Relaxed point defects in GaInTe2 (Cm)

Each is one defect in a periodic cell, named by the atoms that it adds and removes. Nearby atoms may have rearranged, and its site needn't be the most stable one. Unless it was free, the lattice is the bulk crystal's, which may come from another functional.

Te in place of one In atom (Ga12In11Te25, charge +2, atomic moments summing to 0.6 μB), loosely relaxed in r2SCAN+rVV10:
48
Lattice="-8.9445 6.2833 -0.0684 -2.5845 4.1889 10.5114 8.9445 10.4722 0.0684" pbc="T T T"
In -2.748 10.573 0.69
Te -2.91 6.293 0.792
In 6.082 12.448 0.819
In 6.267 8.382 0.85
Te -1.28 4.236 1.767
Te -1.226 8.281 1.777
Te -1.009 12.525 1.754
Te -6.585 8.378 1.875
Te 7.893 10.516 1.852
Te 2.297 6.277 1.988
Te 2.271 10.368 2.018
Te 2.339 14.643 1.981
Ga -4.965 10.505 2.081
Ga 4.027 8.328 2.22
Ga 3.919 12.472 2.282
Ga -5.104 6.26 2.492
In -2.145 12.597 4.398
In -2.205 16.74 4.423
In -2.267 4.123 4.53
In -2.215 8.429 4.552
Te -4.136 10.52 4.605
Te -4.111 14.642 4.676
Te 4.761 12.523 4.786
Te -4.097 6.301 4.873
Te -7.607 8.351 5.749
Te 1.33 6.294 5.802
Te 1.394 10.494 5.881
Te 1.359 14.663 5.89
Ga -0.279 4.178 6.241
Ga -0.249 8.423 6.286
Ga -0.308 12.572 6.257
Ga -0.337 16.744 6.255
Te -4.776 10.469 7.951
Ga -6.451 12.55 8.148
Ga -6.498 8.436 8.17
Ga 2.403 10.519 8.347
Te -4.855 14.693 8.417
Ga 2.359 14.664 8.359
Te -4.911 6.293 8.495
Te 4.067 12.604 8.543
Te -10.379 10.492 8.578
Te -1.37 8.348 8.7
Te -1.473 12.565 8.669
Te -1.406 16.811 8.708
In -8.702 8.431 9.605
In -8.66 12.507 9.575
In 0.184 10.5 9.713
In 0.14 14.646 9.732

Ga in place of one Te atom (Ga13In12Te23, charge +1), loosely relaxed in r2SCAN+rVV10:
48
Lattice="-8.9445 6.2833 -0.0684 -2.5845 4.1889 10.5114 8.9445 10.4722 0.0684" pbc="T T T"
In -2.708 6.307 0.736
In -2.812 11.067 0.782
In 6.388 12.405 0.773
In -2.622 14.134 0.767
Te -1.017 4.177 1.656
Te -1.016 16.405 1.65
Te -1.247 8.744 1.78
Te -6.652 8.344 1.926
Te 2.484 10.533 1.914
Te 2.402 14.605 1.949
Te 2.182 6.326 2.031
Ga -4.941 6.305 2.121
Ga 4.042 8.26 2.121
Ga -5.036 10.523 2.088
Ga 4.179 12.61 2.153
Ga -0.075 11.143 3.091
In -2.104 4.205 4.311
In -2.121 16.707 4.283
In -2.337 8.422 4.434
Te -4.119 6.231 4.63
Te -4.174 14.741 4.62
Te -4.27 10.508 4.673
In -2.37 12.579 4.687
Te 4.95 12.568 4.678
Te -7.542 8.413 5.777
Te 1.368 14.653 5.841
Te 1.327 6.386 5.89
Te 1.217 10.511 5.862
Ga -0.283 4.238 6.185
Ga -0.288 16.794 6.151
Ga -0.449 8.391 6.252
Ga -0.338 12.655 6.365
Ga -6.57 8.407 8.265
Ga -6.632 12.652 8.314
Ga 2.384 14.688 8.32
Te -4.892 6.298 8.392
Ga 2.313 10.536 8.376
Te -4.945 10.553 8.437
Te 4.007 12.58 8.505
Te -4.966 14.726 8.482
Te -1.478 4.217 8.589
Te -1.492 16.815 8.556
Te -1.542 8.423 8.688
Te -1.538 12.643 8.742
In -8.814 8.403 9.579
In -8.862 12.589 9.64
In 0.133 14.749 9.61
In 0.065 10.503 9.753

Ga in place of one Te atom (Ga13In12Te23, charge +3), relaxed in r2SCAN+rVV10:
48
Lattice="-8.9445 6.2833 -0.0684 -2.5845 4.1889 10.5114 8.9445 10.4722 0.0684" pbc="T T T"
In 5.922 8.606 0.647
In -3.075 10.145 0.561
In -2.672 2.121 0.676
In -2.667 6.227 0.703
Te -0.994 4.142 1.683
Te -1.114 8.464 1.678
Te -1.033 16.582 1.718
Te -6.651 8.303 1.919
Te 2.472 14.567 1.88
Te 2.199 6.246 2.007
Te 2.339 10.44 1.985
Ga -4.873 6.309 2.119
Ga -5.093 10.473 2.202
Ga 4.099 12.431 2.204
Ga 3.882 8.253 2.28
Ga -0.086 13.997 3.099
In -2.129 4.197 4.328
In -2.178 8.353 4.348
In -2.215 16.784 4.376
Te -4.091 6.256 4.629
Te -4.161 10.42 4.658
Te 4.86 12.599 4.711
Te -4.205 14.734 4.686
In -2.389 12.587 4.84
Te -7.562 8.342 5.738
Te 1.324 10.451 5.848
Te 1.294 14.61 5.812
Te 1.378 6.278 5.864
Ga -0.289 4.176 6.181
Ga -0.344 8.34 6.212
Ga -0.336 16.776 6.189
Ga -0.278 12.502 6.389
Ga -6.542 8.358 8.196
Ga 2.329 10.445 8.321
Ga -6.573 12.547 8.251
Ga 2.394 14.664 8.342
Te -4.864 6.247 8.375
Te -4.897 10.458 8.405
Te -4.892 14.673 8.404
Te -10.408 10.459 8.525
Te 4.049 12.514 8.456
Te -1.487 8.349 8.632
Te -1.488 16.733 8.599
Te -1.492 12.547 8.747
In -8.793 8.354 9.492
In -8.818 12.533 9.62
In 0.119 10.402 9.714
In 0.12 14.667 9.68

Ga in place of one Te atom (Ga13In12Te23, charge -3), loosely relaxed in r2SCAN+rVV10:
48
Lattice="-8.9445 6.2833 -0.0684 -2.5845 4.1889 10.5114 8.9445 10.4722 0.0684" pbc="T T T"
In -2.647 2.055 0.767
In -2.594 6.298 0.763
In 5.947 8.376 0.911
In -2.941 10.377 0.854
Te -1.151 12.551 1.619
Te -0.948 4.141 1.693
Te -0.918 8.37 1.691
Te -1.041 16.664 1.708
Te -6.567 8.299 1.926
Te 2.329 10.512 2.03
Te 2.411 14.649 1.996
Ga -4.854 6.287 2.088
Ga -5.295 10.835 2.138
Ga 4.049 12.511 2.172
Ga 1.734 6.274 2.313
Ga 3.628 7.997 2.253
In -2.083 4.185 4.332
In -2.047 8.41 4.314
In -2.124 12.576 4.281
In -2.137 16.722 4.336
Te -3.978 6.299 4.614
Te -3.984 10.455 4.599
Te -4.036 14.664 4.629
Te 4.922 12.588 4.701
Te 1.485 6.275 5.843
Te -7.523 8.39 5.814
Te 1.426 10.489 5.91
Te 1.404 14.684 5.865
Ga -0.234 4.229 6.195
Ga -0.222 8.38 6.181
Ga -0.293 12.562 6.16
Ga -0.289 16.77 6.197
Ga -6.545 8.409 8.301
Ga -6.529 12.632 8.281
Te -4.913 6.283 8.444
Te -4.869 10.489 8.444
Ga 2.344 14.658 8.368
Te -10.351 10.499 8.539
Ga 2.123 10.484 8.542
Te -4.96 14.737 8.492
Te -1.383 8.389 8.568
Te -1.408 12.57 8.576
Te 3.947 12.563 8.56
Te -1.438 16.778 8.627
In -8.788 8.38 9.634
In -8.749 12.611 9.656
In 0.128 14.625 9.751
In -0.022 10.462 10.197

Ga in place of one Te atom (Ga13In12Te23, charge +2, atomic moments summing to 0.5 μB), loosely relaxed in r2SCAN+rVV10:
48
Lattice="-8.9445 6.2833 -0.0684 -2.5845 4.1889 10.5114 8.9445 10.4722 0.0684" pbc="T T T"
In -2.571 1.991 0.692
In -2.705 6.296 0.74
In 6.242 7.949 0.788
In -2.856 10.986 0.755
Te -1.058 16.442 1.627
Te -1.005 4.19 1.677
Te -1.239 8.731 1.786
Te -6.628 8.363 1.914
Te 2.532 10.504 1.889
Te 2.384 14.602 1.949
Te 2.18 6.318 2.012
Ga -4.939 6.286 2.124
Ga 4 8.227 2.243
Ga -5.073 10.546 2.191
Ga 4.183 12.631 2.17
Ga -0.02 11.133 3.091
In -2.111 4.209 4.325
In -2.108 16.728 4.284
In -2.344 8.401 4.441
Te -4.135 6.229 4.635
Te -4.283 10.498 4.728
Te 4.945 12.566 4.691
Te -4.178 14.76 4.679
In -2.383 12.58 4.758
Te -7.538 8.412 5.77
Te 1.206 10.497 5.818
Te 1.402 14.661 5.825
Te 1.325 6.378 5.874
Ga -0.283 4.229 6.191
Ga -0.451 8.371 6.247
Ga -0.271 16.791 6.152
Ga -0.289 12.668 6.356
Ga -6.566 8.41 8.257
Ga -6.636 12.633 8.3
Ga 2.418 14.704 8.304
Te -4.871 6.312 8.388
Ga 2.314 10.532 8.35
Te -4.937 10.556 8.443
Te 4.024 12.56 8.471
Te -4.966 14.727 8.468
Te -1.48 4.208 8.598
Te -1.475 16.807 8.555
Te -1.558 8.42 8.678
Te -1.539 12.646 8.71
In -8.803 8.402 9.582
In -8.872 12.589 9.617
In 0.153 14.738 9.575
In 0.052 10.499 9.706

Ga in place of one Te atom (Ga13In12Te23, charge -2, atomic moments summing to 0.5 μB), loosely relaxed in r2SCAN+rVV10:
48
Lattice="-8.9445 6.2833 -0.0684 -2.5845 4.1889 10.5114 8.9445 10.4722 0.0684" pbc="T T T"
In -2.634 2.078 0.787
In -2.58 6.257 0.761
In -2.902 10.399 0.841
In 5.927 8.359 0.944
Te -0.897 4.142 1.723
Te -0.946 8.38 1.65
Te -1.179 12.557 1.661
Te -1.093 16.65 1.732
Te -6.563 8.249 1.918
Te 2.309 10.554 2.04
Te 2.397 14.647 2.007
Ga -4.834 6.239 2.089
Ga 2.181 6.223 2.079
Ga -5.18 10.613 2.214
Ga 4.062 12.547 2.19
Ga 3.658 8.186 2.36
In -2.077 4.171 4.346
In -2.04 8.371 4.284
In -2.177 12.57 4.318
In -2.163 16.73 4.375
Te -3.975 6.282 4.613
Te -3.984 10.402 4.658
Te 4.908 12.595 4.725
Te -4.073 14.672 4.718
Te 1.484 6.245 5.828
Te -7.531 8.358 5.82
Te 1.408 10.495 5.866
Te 1.376 14.677 5.894
Ga -0.211 8.356 6.136
Ga -0.234 4.199 6.203
Ga -0.317 12.566 6.16
Ga -0.311 16.765 6.226
Ga -6.566 8.39 8.307
Ga -6.557 12.586 8.278
Te -4.885 10.466 8.443
Ga 2.307 14.659 8.399
Te -4.933 6.266 8.462
Te -1.424 8.34 8.505
Te -10.381 10.469 8.533
Ga 2.119 10.475 8.467
Te -5.002 14.722 8.509
Te 3.898 12.546 8.614
Te -1.48 12.586 8.558
Te -1.479 16.773 8.645
In -8.788 12.577 9.631
In 0.139 18.839 9.71
In 0.079 14.626 9.751
In -0.081 10.449 9.974

In in place of one Te atom (Ga12In13Te23, charge +1), relaxed in r2SCAN+rVV10:
48
Lattice="-8.9445 6.2833 -0.0684 -2.5845 4.1889 10.5114 8.9445 10.4722 0.0684" pbc="T T T"
In -2.657 6.382 0.722
In 6.415 12.396 0.739
In -2.769 10.979 0.772
In -2.59 14.054 0.773
Te -1.029 4.177 1.627
Te -1.178 8.709 1.732
Te -1.023 16.374 1.673
Te -6.655 8.344 1.912
Te 2.465 10.49 1.931
Te 2.469 14.567 1.899
Te 2.182 6.29 2.046
Ga -4.9 6.338 2.094
Ga 4.058 8.224 2.106
Ga -5.023 10.521 2.077
Ga 4.207 12.518 2.111
In 0.201 12.41 3.006
In -2.122 4.202 4.278
In -2.175 16.705 4.285
In -2.267 8.431 4.363
Te -4.097 6.256 4.608
Te -4.259 14.774 4.638
Te -4.272 10.454 4.664
Te 4.919 12.578 4.656
In -2.503 12.61 4.843
Te -7.582 8.375 5.759
Te 1.322 6.359 5.866
Te 1.203 10.528 5.867
Te 1.291 14.631 5.857
Ga -0.307 4.222 6.16
Ga -0.436 8.383 6.226
Ga -0.356 16.781 6.161
Ga -0.399 12.616 6.44
Ga -6.569 8.383 8.233
Ga 2.278 10.527 8.35
Ga -6.648 12.628 8.288
Ga 2.367 14.664 8.337
Te -4.897 6.27 8.353
Te -4.96 10.53 8.415
Te 3.989 12.553 8.503
Te -4.998 14.72 8.456
Te -1.497 4.209 8.572
Te -1.533 16.781 8.579
Te -1.551 8.41 8.656
Te -1.567 12.616 8.814
In -8.828 8.382 9.516
In -8.876 12.581 9.622
In 0.121 14.736 9.64
In 0.067 10.465 9.771

In in place of one Te atom (Ga12In13Te23, charge +3), relaxed in r2SCAN+rVV10:
48
Lattice="-8.9445 6.2833 -0.0684 -2.5845 4.1889 10.5114 8.9445 10.4722 0.0684" pbc="T T T"
In -3.061 10.28 0.629
In -2.621 2.051 0.749
In 5.939 8.609 0.682
In -2.69 6.215 0.751
In -0.071 12.658 1.074
Te -1.175 8.5 1.718
Te -1.008 4.148 1.752
Te -1.032 16.548 1.759
Te 2.147 6.283 2.016
Te -6.644 8.351 1.961
Te 2.35 10.479 2.018
Te 2.367 14.553 1.983
Ga -4.903 6.321 2.162
Ga 4.11 12.51 2.217
Ga 3.883 8.234 2.293
Ga -5.111 10.539 2.258
In -2.148 4.196 4.392
In -2.226 8.375 4.402
In -2.196 16.738 4.391
Te -4.115 6.257 4.679
Te -4.242 10.418 4.74
Te 4.88 12.569 4.749
Te -4.25 14.753 4.716
In -2.471 12.581 4.986
Te -7.561 8.391 5.806
Te 1.344 6.316 5.905
Te 1.316 10.48 5.855
Te 1.413 14.669 5.876
Ga -0.366 8.386 6.248
Ga -0.26 16.775 6.16
Ga -0.315 4.208 6.254
Ga -0.21 12.604 6.331
Ga -6.508 8.381 8.253
Ga 2.316 10.499 8.331
Ga -6.594 12.593 8.295
Ga 2.439 14.71 8.339
Te -4.829 6.288 8.446
Te -4.912 14.724 8.446
Te -4.902 10.516 8.46
Te 4.064 12.537 8.491
Te -10.401 10.483 8.616
Te -1.513 8.394 8.668
Te -1.467 12.622 8.701
Te -1.426 16.774 8.662
In -8.721 8.426 9.614
In 0.095 10.457 9.717
In -8.832 12.594 9.661
In 0.21 14.67 9.716

In in place of one Te atom (Ga12In13Te23, charge -3), relaxed in r2SCAN+rVV10:
48
Lattice="-8.9445 6.2833 -0.0684 -2.5845 4.1889 10.5114 8.9445 10.4722 0.0684" pbc="T T T"
In -2.622 6.294 0.764
In -2.977 10.396 0.825
In 6.27 12.501 0.815
In 5.949 8.412 0.891
Te -1.183 12.563 1.599
Te -0.986 4.123 1.682
Te -0.975 8.403 1.675
Te -1.028 16.677 1.702
Te -6.583 8.28 1.946
Te 2.303 10.534 2.02
Te 2.412 14.64 1.986
Ga -4.87 6.279 2.096
Ga -5.297 10.787 2.153
Ga 4.041 12.505 2.17
Ga 3.645 8.058 2.25
In 1.571 6.284 2.452
In -2.072 4.185 4.341
In -2.038 8.403 4.324
In -2.122 12.58 4.271
In -2.112 16.732 4.335
Te -3.972 6.294 4.614
Te -3.967 10.45 4.604
Te -4.013 14.684 4.632
Te 4.933 12.585 4.692
Te -7.497 8.402 5.814
Te 1.407 14.685 5.847
Te 1.502 6.264 5.89
Te 1.434 10.482 5.889
Ga -0.287 12.558 6.142
Ga -0.224 4.223 6.205
Ga -0.208 8.37 6.184
Ga -0.265 16.786 6.186
Ga -6.529 8.408 8.302
Ga -6.505 12.628 8.316
Ga 2.346 14.655 8.348
Te -4.907 6.276 8.433
Te -10.337 10.498 8.547
Te -4.849 10.483 8.459
Ga 2.124 10.482 8.524
Te 3.952 12.562 8.547
Te -4.945 14.742 8.485
Te -1.362 8.373 8.567
Te -1.393 12.563 8.558
Te -1.426 16.775 8.609
In -8.774 8.37 9.625
In -8.73 12.606 9.678
In 0.135 14.619 9.74
In -0.005 10.456 10.201

In in place of one Te atom (Ga12In13Te23, charge +2, atomic moments summing to 0.6 μB), relaxed in r2SCAN+rVV10:
48
Lattice="-8.9445 6.2833 -0.0684 -2.5845 4.1889 10.5114 8.9445 10.4722 0.0684" pbc="T T T"
In -2.675 6.348 0.753
In -2.921 10.817 0.773
In 6.356 12.444 0.802
In 6.227 7.917 0.865
In 0.104 12.504 1.11
Te -1.045 4.181 1.705
Te -1.217 8.684 1.729
Te -1.066 16.427 1.726
Te -6.666 8.356 1.94
Te 2.129 6.314 2.038
Te 2.424 10.455 1.992
Te 2.422 14.577 1.97
Ga -4.9 6.35 2.146
Ga -5.126 10.557 2.228
Ga 4.146 12.512 2.191
Ga 3.98 8.199 2.263
In -2.146 4.208 4.352
In -2.256 8.438 4.401
In -2.191 16.701 4.361
Te -4.104 6.278 4.664
Te -4.297 10.447 4.748
Te 4.907 12.568 4.727
Te -4.287 14.77 4.749
In -2.517 12.607 4.979
Te -7.56 8.392 5.797
Te 1.275 10.488 5.849
Te 1.318 6.336 5.906
Te 1.422 14.651 5.865
Ga -0.255 16.758 6.142
Ga -0.323 4.209 6.229
Ga -0.401 8.392 6.252
Ga -0.245 12.619 6.317
Ga -6.515 8.384 8.258
Ga 2.268 10.504 8.324
Ga -6.64 12.618 8.323
Te -4.849 6.274 8.426
Ga 2.437 14.666 8.354
Te -4.93 10.547 8.458
Te 4.018 12.504 8.548
Te -4.982 14.732 8.494
Te -10.435 10.466 8.585
Te -1.438 16.766 8.632
Te -1.556 8.406 8.669
Te -1.503 12.631 8.693
In -8.744 8.419 9.593
In -8.881 12.589 9.644
In 0.058 10.469 9.739
In 0.213 14.659 9.689

In in place of one Te atom (Ga12In13Te23, charge -2, atomic moments summing to 0.5 μB), loosely relaxed in r2SCAN+rVV10:
48
Lattice="-8.9445 6.2833 -0.0684 -2.5845 4.1889 10.5114 8.9445 10.4722 0.0684" pbc="T T T"
In -2.634 2.073 0.773
In -2.575 6.267 0.764
In -2.934 10.408 0.843
In 5.899 8.373 0.939
Te -0.942 8.397 1.648
Te -1.201 12.574 1.636
Te -0.893 4.147 1.727
Te -1.092 16.646 1.71
Te -6.568 8.223 1.922
Te 2.298 10.615 2.026
Te 2.4 14.66 2.001
Ga -4.828 6.24 2.089
In 1.918 6.255 2.202
Ga -5.203 10.596 2.24
Ga 4.068 12.576 2.184
Ga 3.647 8.26 2.392
In -2.021 8.376 4.29
In -2.162 12.584 4.305
In -2.071 4.183 4.355
In -2.129 16.753 4.363
Te -3.965 6.294 4.614
Te -3.954 10.409 4.671
Te 4.921 12.602 4.716
Te -4.037 14.703 4.734
Te 1.504 6.243 5.848
Te -7.502 8.381 5.816
Te 1.423 10.502 5.86
Te 1.403 14.693 5.874
Ga -0.189 8.357 6.134
Ga -0.294 12.584 6.137
Ga -0.222 4.204 6.207
Ga -0.277 16.786 6.21
Ga -6.547 8.399 8.308
Ga -6.532 12.596 8.297
Ga 2.313 14.673 8.385
Te -4.919 6.272 8.454
Te -1.413 8.336 8.49
Te -10.364 10.482 8.536
Te -4.861 10.472 8.452
Ga 2.128 10.482 8.463
Te -1.461 12.608 8.528
Te -4.987 14.735 8.516
Te 3.899 12.56 8.618
Te -1.465 16.794 8.62
In -8.792 8.377 9.636
In -8.771 12.588 9.639
In 0.086 14.647 9.738
In -0.083 10.457 9.955

Ga in place of one In atom (Ga25In23Te48, charge +1, atomic moments summing to 0.6 μB), relaxed in r2SCAN+rVV10:
96
Lattice="-6.36 -6.2833 -10.5798 6.36 -10.4722 10.5798 -11.5289 -6.2833 10.4431" pbc="T T T"
Te -10.441 -8.378 -5.913
Te -4.997 -8.375 -4.705
Ga -6.671 -10.475 -4.367
Ga -6.677 -6.284 -4.364
Ga -12.996 -10.467 -2.292
Ga -4.028 -12.562 -2.24
Ga -4.043 -8.374 -2.221
Ga -4.042 -4.186 -2.222
Te -11.321 -8.378 -2.107
Te -2.365 -10.46 -2.049
Te -2.377 -6.281 -2.04
Te -2.365 -2.102 -2.039
Te -7.846 -10.47 -1.944
Te -7.858 -6.276 -1.943
In -6.246 -12.562 -0.879
In -6.265 -8.371 -0.87
In -11.62 -12.567 0.716
In -11.625 -8.377 0.71
In -2.668 -14.659 0.766
In -2.665 -10.47 0.771
In -2.669 -6.283 0.778
In -2.667 -2.095 0.778
Te -1.015 -16.753 1.734
Te -9.964 -14.658 1.694
Te -1.015 -12.567 1.736
Te -9.976 -10.468 1.686
Te -1.016 -8.376 1.74
Te -1.017 -4.189 1.742
Te -6.562 -16.757 1.935
Te -15.52 -14.658 1.86
Te -6.558 -12.566 1.928
Te -6.563 -8.378 1.937
Ga -4.886 -14.664 2.138
Ga -13.845 -12.564 2.076
Ga -4.885 -10.473 2.14
Ga -4.891 -6.286 2.144
In -11.141 -14.684 4.33
In -11.122 -10.473 4.329
In -2.165 -16.758 4.372
In -2.164 -12.57 4.374
In -2.164 -8.384 4.378
In -2.168 -4.192 4.379
Te -13.063 -16.776 4.567
Te -13.038 -12.568 4.604
Te -13.04 -8.379 4.601
Te -4.079 -14.662 4.662
Te -4.08 -10.475 4.664
Te -4.08 -6.287 4.667
Te -7.592 -16.759 5.809
Te -7.588 -12.576 5.803
Te -7.6 -8.377 5.807
Te 1.365 -14.665 5.874
Te 1.368 -10.481 5.872
Te 1.367 -6.286 5.856
Ga -9.276 -18.848 6.144
Ga -9.279 -6.281 6.144
Ga -9.269 -14.661 6.161
Ga -0.314 -12.572 6.215
Ga -9.261 -10.488 6.162
Ga -0.308 -8.384 6.213
Ga -6.624 -16.758 8.286
Ga -6.72 -12.568 8.32
Ga -6.63 -8.361 8.284
Ga 2.329 -10.472 8.354
Te -4.998 -14.634 8.456
Te -5.011 -10.493 8.458
Te 3.997 -8.378 8.527
Te -4.962 -6.275 8.475
Te -10.451 -18.84 8.568
Te -10.336 -14.564 8.637
Te -1.492 -12.561 8.637
Te -10.339 -10.569 8.634
Te -1.48 -8.377 8.638
Te -10.451 -6.287 8.569
In -8.86 -20.941 9.638
In -8.834 -16.76 9.643
Ga -8.824 -12.566 9.564
In -8.841 -8.37 9.641
In 0.096 -14.657 9.709
In 0.108 -10.474 9.709
In -5.239 -14.671 11.273
In -5.241 -10.46 11.279
Te -9.107 -12.569 12.215
Te -3.608 -12.568 12.245
Te -3.602 -16.76 12.255
Te -9.164 -20.943 12.445
Te -9.163 -16.759 12.442
Te -0.206 -14.66 12.515
Ga -7.475 -14.678 12.602
Ga -7.478 -10.466 12.605
Ga -7.486 -18.852 12.654
Ga 1.471 -12.57 12.724
In -4.777 -16.745 14.886
In -4.768 -12.573 14.879
Te -6.699 -14.652 15.144
Te -1.237 -14.661 16.386

Ga in place of one In atom (Ga25In23Te48, charge +2), relaxed in r2SCAN+rVV10:
96
Lattice="-6.36 -6.2833 -10.5798 6.36 -10.4722 10.5798 -11.5289 -6.2833 10.4431" pbc="T T T"
Te -10.447 -8.384 -5.903
Te -5.001 -8.369 -4.712
Ga -6.677 -10.464 -4.363
Ga -6.68 -6.275 -4.362
Ga -12.986 -10.46 -2.326
Ga -4.037 -12.55 -2.246
Ga -4.043 -8.361 -2.237
Ga -4.043 -4.175 -2.239
Te -11.325 -8.371 -2.122
Te -2.382 -10.453 -2.029
Te -2.388 -6.272 -2.022
Te -2.381 -2.092 -2.023
Te -7.857 -10.463 -1.944
Te -7.862 -6.27 -1.943
In -6.261 -12.557 -0.889
In -6.271 -8.368 -0.887
In -11.621 -12.574 0.692
In -11.621 -8.389 0.69
In -2.673 -14.668 0.786
In -2.671 -10.478 0.789
In -2.672 -6.293 0.791
In -2.669 -2.108 0.792
Te -1.027 -16.765 1.74
Te -9.962 -14.657 1.666
Te -1.026 -12.573 1.742
Te -9.974 -10.481 1.658
Te -1.022 -8.383 1.743
Te -1.021 -4.204 1.743
Te -15.512 -14.67 1.824
Te -6.557 -16.767 1.917
Te -6.559 -12.576 1.916
Te -6.562 -8.388 1.917
Ga -13.85 -12.576 2.06
Ga -4.899 -14.675 2.165
Ga -4.899 -10.487 2.166
Ga -4.901 -6.301 2.166
In -11.136 -14.676 4.297
In -11.126 -10.474 4.295
In -2.173 -16.761 4.381
In -2.173 -12.573 4.383
In -2.171 -8.384 4.385
In -2.172 -4.196 4.384
Te -13.06 -16.777 4.557
Te -13.039 -12.571 4.58
Te -13.036 -8.377 4.578
Te -4.088 -14.666 4.68
Te -4.088 -10.476 4.681
Te -4.089 -6.29 4.679
Te -7.592 -16.749 5.772
Te -7.587 -12.563 5.775
Te -7.598 -8.37 5.771
Te 1.358 -14.655 5.867
Te 1.361 -10.469 5.868
Te 1.361 -6.275 5.854
Ga -9.269 -18.84 6.127
Ga -9.269 -14.648 6.125
Ga -9.266 -10.475 6.126
Ga -9.274 -6.271 6.124
Ga -0.32 -12.56 6.219
Ga -0.314 -8.37 6.217
Ga -6.624 -16.754 8.243
Ga -6.631 -8.351 8.243
Ga -6.727 -12.555 8.282
Ga 2.325 -10.46 8.341
Te -5.022 -14.626 8.463
Te -5.029 -10.486 8.466
Te 3.978 -8.368 8.548
Te -10.453 -6.288 8.549
Te -4.966 -6.275 8.459
Te -10.446 -18.831 8.551
Te -10.345 -14.556 8.603
Te -1.503 -12.557 8.638
Te -10.348 -10.562 8.602
Te -1.493 -8.372 8.638
Ga -8.841 -12.561 9.527
In -8.856 -20.94 9.603
In -8.841 -16.747 9.605
In -8.848 -8.373 9.606
In 0.09 -14.651 9.693
In 0.096 -10.468 9.693
In -5.233 -14.678 11.275
In -5.233 -10.467 11.278
Te -3.603 -16.775 12.232
Te -9.098 -12.574 12.182
Te -3.606 -12.574 12.234
Te -9.154 -20.95 12.408
Te -9.15 -16.76 12.403
Te -0.201 -14.673 12.495
Ga -7.489 -18.861 12.64
Ga -7.48 -14.682 12.611
Ga -7.481 -10.471 12.611
Ga 1.461 -12.584 12.744
In -4.768 -16.75 14.866
In -4.761 -12.574 14.871
Te -6.7 -14.652 15.136
Te -1.232 -14.652 16.36

Ga in place of one Te atom (Ga25In24Te47, charge -1), relaxed in r2SCAN+rVV10:
96
Lattice="-6.36 -6.2833 -10.5798 6.36 -10.4722 10.5798 -11.5289 -6.2833 10.4431" pbc="T T T"
Te -10.423 -8.395 -5.951
Te -4.962 -8.38 -4.685
Ga -6.648 -10.473 -4.436
Ga -6.664 -6.309 -4.36
Ga -12.979 -10.478 -2.269
Ga -4.052 -8.408 -2.177
Ga -4.05 -4.183 -2.207
Ga -4.251 -12.562 -2.148
Te -7.888 -10.431 -2.063
Te -11.315 -8.376 -2.124
Te -2.397 -6.291 -2.064
Te -2.398 -2.074 -2.057
Te -2.463 -10.53 -1.955
Te -7.842 -6.282 -1.942
In -6.518 -12.57 -0.777
In -6.286 -8.412 -0.845
In -11.612 -12.567 0.693
In -11.587 -8.398 0.698
In -2.693 -6.291 0.748
In -2.695 -2.084 0.759
In -2.923 -14.655 0.886
In -2.93 -10.473 0.875
Te -1.082 -16.713 1.713
Te -9.921 -14.637 1.659
Te -1.162 -12.561 1.75
Te -9.904 -10.505 1.653
Te -1.072 -8.422 1.661
Te -1.022 -4.189 1.665
Ga -6.295 -12.565 1.793
Te -15.535 -14.653 1.882
Te -6.634 -16.83 1.962
Ga -13.842 -12.562 2.045
Te -6.629 -8.294 1.961
Ga -4.906 -6.271 2.108
Ga -5.157 -14.626 2.324
Ga -5.16 -10.504 2.317
In -11.085 -14.673 4.29
In -11.072 -10.471 4.285
In -2.117 -8.361 4.312
In -2.133 -4.185 4.304
In -2.141 -16.779 4.369
In -2.23 -12.557 4.391
Te -13.013 -16.749 4.603
Te -12.991 -12.564 4.562
Te -12.993 -8.384 4.571
Te -4.043 -6.276 4.621
Te -4.056 -10.393 4.739
Te -4.055 -14.719 4.751
Te -7.581 -16.768 5.825
Te -7.569 -12.573 5.789
Te -7.574 -8.375 5.827
Te 1.392 -6.272 5.845
Te 1.333 -14.654 5.894
Te 1.359 -10.492 5.878
Ga -0.278 -8.361 6.144
Ga -9.268 -18.855 6.165
Ga -9.253 -14.668 6.155
Ga -0.362 -12.558 6.219
Ga -9.245 -10.476 6.153
Ga -9.264 -6.288 6.159
Ga -6.628 -16.757 8.316
Ga -6.623 -12.566 8.293
Ga -6.618 -8.38 8.317
Ga 2.285 -10.45 8.38
Te -4.958 -14.661 8.484
Te -4.953 -10.476 8.484
Te -1.526 -8.417 8.511
Te -4.945 -6.287 8.456
Te -10.442 -18.849 8.583
Te -10.432 -14.668 8.572
Te -10.42 -10.477 8.571
Te 3.876 -8.328 8.627
Te -10.437 -6.274 8.579
Te -1.495 -12.567 8.66
In -8.841 -20.936 9.656
In -8.846 -16.762 9.665
In 0.098 -14.66 9.73
In -8.835 -12.58 9.656
In 0.068 -10.438 9.736
In -8.844 -8.372 9.657
In -5.319 -14.651 11.283
In -5.257 -10.449 11.297
Te -3.632 -16.728 12.23
Te -3.64 -12.576 12.247
Te -9.16 -20.936 12.46
Te -9.174 -16.777 12.465
Te -0.217 -14.662 12.531
Te -9.171 -12.558 12.46
Ga -7.461 -18.855 12.624
Ga -7.514 -14.667 12.665
Ga 1.446 -12.57 12.689
Ga -7.483 -10.461 12.655
In -4.744 -16.738 14.878
In -4.754 -12.574 14.891
Te -6.674 -14.662 15.188
Te -1.226 -14.666 16.406
